Relaxed structures from a DFT study of these cases:
- SiH3Cl adsorbed on amorphous SiO2 with 4.1 OH per nm²
- the reaction O-H* + SiH3Cl → O-SiH3* + HCl on amorphous SiO2 with 4.1 OH per nm²
- the reaction O-H* + SiH3Cl → O-SiH2Cl* + H2 on amorphous SiO2 with 4.1 OH per nm²

They can include metastable forms and reference structures, such as a clean host or a free molecule. Learned potentials proposed many of the starting structures, and made any amorphous part.

A slab (ClH13O60Si30), relaxed in r2SCAN+rVV10 with the first 34 atoms held:
104
Lattice="12.0481 0 0 -0.1842 12.0409 0 0 0 27.5" pbc="T T F"
H 6.495 8.504 6
H 1.397 2.37 6.221
H 5.891 4.253 6.189
H 11.44 11.547 6.236
O 0.269 11.59 6.618
O 0.771 2.226 6.933
O 8.161 3.645 7.092
H 10.634 4.226 7.212
Si 6.606 3.958 7.436
Si 6.571 8.685 7.449
Si 0.771 0.764 7.654
O 7.192 10.182 7.744
H 2.94 4.14 7.884
Si 9.444 3.98 8.027
O 5.941 2.668 8.148
O 7.549 7.546 8.092
O 5.076 8.57 8.086
O 2.237 0.405 8.21
O 6.488 5.182 8.481
O 9.145 0.083 8.704
O 11.695 0.874 8.784
O 9.067 5.368 8.81
O 3.884 10.753 8.875
O 9.703 2.679 8.951
Si 7.654 6.183 8.968
Si 7.948 10.878 9.001
Si 3.326 0.06 9.347
Si 10.2 1.178 9.301
Si 4.285 9.267 9.312
O 8.806 9.659 9.647
O 2.968 8.441 9.835
O 6.863 11.426 10.101
O 5.329 9.28 10.562
O 2.308 11.819 10.685
Si 3.009 4.295 9.332
O 3.002 5.89 9.461
O 4.474 1.164 9.662
Si 5.362 2.518 9.67
O 4.383 3.75 9.987
O 1.806 3.582 10.156
O 7.313 6.424 10.531
Si 2.846 7.02 10.576
O 6.52 2.627 10.826
O 10.329 1.082 10.903
Si 9.208 9.469 11.211
O 1.409 6.785 11.29
O 10.699 9.98 11.484
O 11.732 3.251 11.553
O 4.14 7.025 11.57
Si 1.301 3.304 11.675
O 8.998 7.96 11.71
Si 7.107 11.478 11.702
O 9.043 3.17 11.775
Si 10.453 2.346 11.92
Si 4.958 8.399 11.91
Si 7.61 2.44 12.013
Si 7.651 7.086 11.959
Si 2.013 0.277 12.144
O 7.928 0.86 12.082
O 8.201 10.372 12.1
O 1.958 1.91 12.223
O 0.333 11.783 12.364
O 6.408 8.006 12.489
O 1.689 4.567 12.642
O 5.86 11.276 12.712
Si 1.171 6.116 12.759
O 3.961 9.249 12.849
Si 11.448 10.551 12.797
O 7.93 6.039 13.147
O 11.709 6.152 13.35
O 0.265 9.304 13.337
O 2.764 11.612 13.27
O 10.702 1.801 13.409
O 7.172 2.775 13.553
O 1.973 7.159 13.726
O 10.377 11.19 13.861
Si 3.357 10.261 13.96
Si 1.172 8.436 14.375
Si 5.951 11.23 14.357
Si 10.35 0.648 14.482
H 8.015 10.349 14.463
Si 8.249 6.441 14.708
O 9.7 7.175 14.738
Si 7.422 1.79 14.83
O 6.249 0.698 14.907
O 8.799 0.937 14.88
Si 11.195 6.579 14.864
O 2.282 9.485 14.893
O 7.14 10.24 14.856
O 4.571 10.663 14.937
H 7.029 8.304 15.15
O 7.11 7.363 15.362
O 0.137 7.762 15.419
H 7.769 4.408 15.614
O 8.447 5.093 15.579
O 11.307 0.711 15.774
O 11.266 5.314 15.862
H 10.409 4.913 16.06
O 7.329 2.724 16.158
H 11.192 1.434 16.396
Si 7.754 2.551 17.731
Cl 9.775 2.896 17.931
H 7.491 1.172 18.177
H 7.052 3.582 18.506

A slab (ClH15O60Si30), relaxed in r2SCAN+rVV10 with the first 34 atoms held:
106
Lattice="12.0481 0 0 -0.1842 12.0409 0 0 0 27.5" pbc="T T F"
H 6.495 8.504 6
H 1.397 2.37 6.221
H 5.891 4.253 6.189
H 11.44 11.547 6.235
O 0.269 11.591 6.618
O 0.771 2.226 6.933
O 8.161 3.645 7.092
H 10.633 4.226 7.212
Si 6.606 3.958 7.436
Si 6.571 8.685 7.449
Si 0.771 0.764 7.654
O 7.192 10.182 7.743
H 2.94 4.14 7.884
Si 9.444 3.98 8.027
O 5.941 2.668 8.148
O 7.549 7.546 8.092
O 5.076 8.57 8.086
O 2.237 0.405 8.21
O 6.488 5.182 8.481
O 9.145 0.083 8.704
O 11.695 0.874 8.784
O 9.067 5.368 8.81
O 3.884 10.753 8.875
O 9.703 2.679 8.951
Si 7.654 6.183 8.968
Si 7.948 10.878 9
Si 3.326 0.06 9.347
Si 10.2 1.178 9.301
Si 4.285 9.267 9.312
O 8.806 9.659 9.647
O 2.968 8.441 9.835
O 6.863 11.426 10.101
O 5.329 9.28 10.562
O 2.308 11.819 10.685
Si 3.017 4.293 9.329
O 3.013 5.889 9.456
O 4.47 1.164 9.66
Si 5.365 2.513 9.666
O 4.386 3.746 9.99
O 1.809 3.587 10.149
O 7.321 6.422 10.535
Si 2.849 7.019 10.567
O 6.537 2.613 10.794
O 10.351 1.097 10.904
Si 9.196 9.475 11.217
O 1.4 6.79 11.263
O 11.735 3.278 11.55
O 10.672 10.017 11.518
O 4.132 7.025 11.573
Si 1.304 3.313 11.666
O 9.002 7.961 11.716
Si 7.102 11.486 11.704
O 9.042 3.177 11.772
Si 10.455 2.367 11.916
Si 4.959 8.397 11.909
Si 7.609 2.432 12
Si 7.657 7.081 11.966
Si 2.011 0.283 12.142
O 7.956 0.856 12.054
O 8.171 10.356 12.104
O 1.957 1.917 12.215
O 0.336 11.791 12.397
O 6.404 7.99 12.493
O 1.709 4.583 12.627
Si 1.177 6.127 12.732
O 5.854 11.299 12.714
O 3.958 9.252 12.842
Si 11.399 10.602 12.838
O 7.947 6.037 13.159
O 11.718 6.128 13.344
O 2.77 11.628 13.271
O 10.725 1.847 13.411
O 0.182 9.336 13.408
O 7.101 2.776 13.495
O 1.953 7.195 13.694
O 10.338 11.275 13.89
Si 3.366 10.269 13.952
H 4.25 2.86 14.439
Si 1.153 8.459 14.372
Si 5.952 11.254 14.364
Si 10.28 0.748 14.51
H 8.022 10.395 14.501
Si 8.255 6.407 14.725
Si 11.211 6.57 14.847
O 9.714 7.139 14.769
O 6.218 0.714 14.91
O 8.736 1.048 14.861
Si 7.329 1.881 14.859
O 2.271 9.504 14.878
O 7.136 10.251 14.854
O 4.573 10.66 14.934
H 7.032 8.265 15.162
O 7.12 7.327 15.384
O 0.159 7.73 15.43
O 8.373 5.029 15.587
Cl 1.64 2.97 15.652
Si 3.74 2.941 15.821
O 11.145 5.276 15.833
O 11.106 0.928 15.881
H 0.012 1.038 15.858
H 11.912 4.703 15.942
H 9.275 4.855 15.904
O 7.054 2.805 16.137
H 7.421 3.71 16.074
H 4.116 4.203 16.483
H 4.045 1.749 16.627
